Relaxed point defects in ScCrTeO6 (P321)

Each is one defect in a periodic cell, named by the atoms that it adds and removes. Nearby atoms may have rearranged, and its site needn't be the most stable one. Unless it was free, the lattice is the bulk crystal's, which may come from another functional.

One O vacancy (Cr9O53Sc9Te9, net moment 9 μB), relaxed in r2SCAN+U:
80
Lattice="4.3128 -7.4699 -4.6752 4.3128 7.4699 -4.6752 8.6256 0 4.6752" pbc="T T T"
O 8.614 -3.359 -5.992
O 5.676 1.701 -6.005
O 11.536 1.697 -5.985
O 5.589 -3.476 -5.947
O 13.166 -0.892 -5.942
O 7.052 4.372 -5.913
O 7.28 -0.851 -5.759
O 10.049 -0.732 -5.748
O 8.548 1.615 -5.749
Sc 7.054 -2.698 -4.655
Te 8.621 0.015 -4.685
Sc 11.75 0.004 -4.705
Sc 7.061 2.747 -4.709
Te 4.325 7.467 -4.668
O 5.74 -6.729 -3.619
O 8.589 -1.593 -3.626
O 10.052 0.756 -3.622
O 15.887 0.841 -3.622
O 7.278 0.872 -3.618
O 4.25 5.853 -3.626
O 11.445 3.124 -3.451
O 7.144 -4.372 -3.424
O 4.284 -4.169 -3.419
O 9.909 -3.991 -3.398
O 5.813 -1.667 -3.372
O 11.555 -1.667 -3.357
O 14.342 -1.693 -3.356
O 4.52 0.888 -3.407
O 13.153 0.904 -3.436
O 8.613 3.382 -3.378
O 5.58 3.473 -3.413
O 7.233 5.811 -3.358
Te 4.174 -2.408 -2.486
Cr 5.599 -5.147 -2.361
Te 8.618 -4.972 -2.354
Cr 9.928 2.301 -2.37
Te 12.948 2.514 -2.427
Te 12.938 -2.493 -2.316
Cr 9.949 -2.276 -2.335
Cr 6.004 -0.011 -2.341
Cr 14.618 0.005 -2.34
Te 4.324 2.493 -2.345
Te 8.624 4.993 -2.33
Cr 5.629 5.189 -2.339
O 5.469 -3.403 -1.362
O 11.542 1.723 -1.362
O 10.025 -5.773 -1.314
O 8.596 -3.351 -1.323
O 4.544 -0.86 -1.265
O 13.149 -0.892 -1.257
O 2.927 1.677 -1.308
O 5.731 1.705 -1.312
O 9.894 4.001 -1.279
O 12.903 4.097 -1.327
O 7.144 4.377 -1.267
O 11.458 -3.077 -1.23
O 12.873 -5.889 -1.084
O 7.302 -0.855 -1.072
O 1.431 -0.75 -1.073
O 11.597 6.601 -1.063
O 10.1 -0.754 -1.028
O 8.597 1.597 -1.041
Sc 6.956 -2.704 -0.095
Sc 11.798 0.184 -0.122
Sc 11.389 -4.781 -0.016
Sc 3.18 -0.006 -0.007
Te 8.647 -0.019 0.015
Sc 7.061 2.714 -0.003
Sc 11.347 4.759 0.011
O 8.554 -1.62 1.058
O 10.106 0.686 1.084
O 7.297 0.861 1.066
O 9.918 -3.951 1.25
O 5.716 -1.682 1.306
O 4.546 0.905 1.269
O 11.455 3.08 1.254
O 8.613 3.362 1.319
Cr 6.003 0.006 2.338
Cr 9.957 2.274 2.343
Cr 9.874 -2.29 2.414
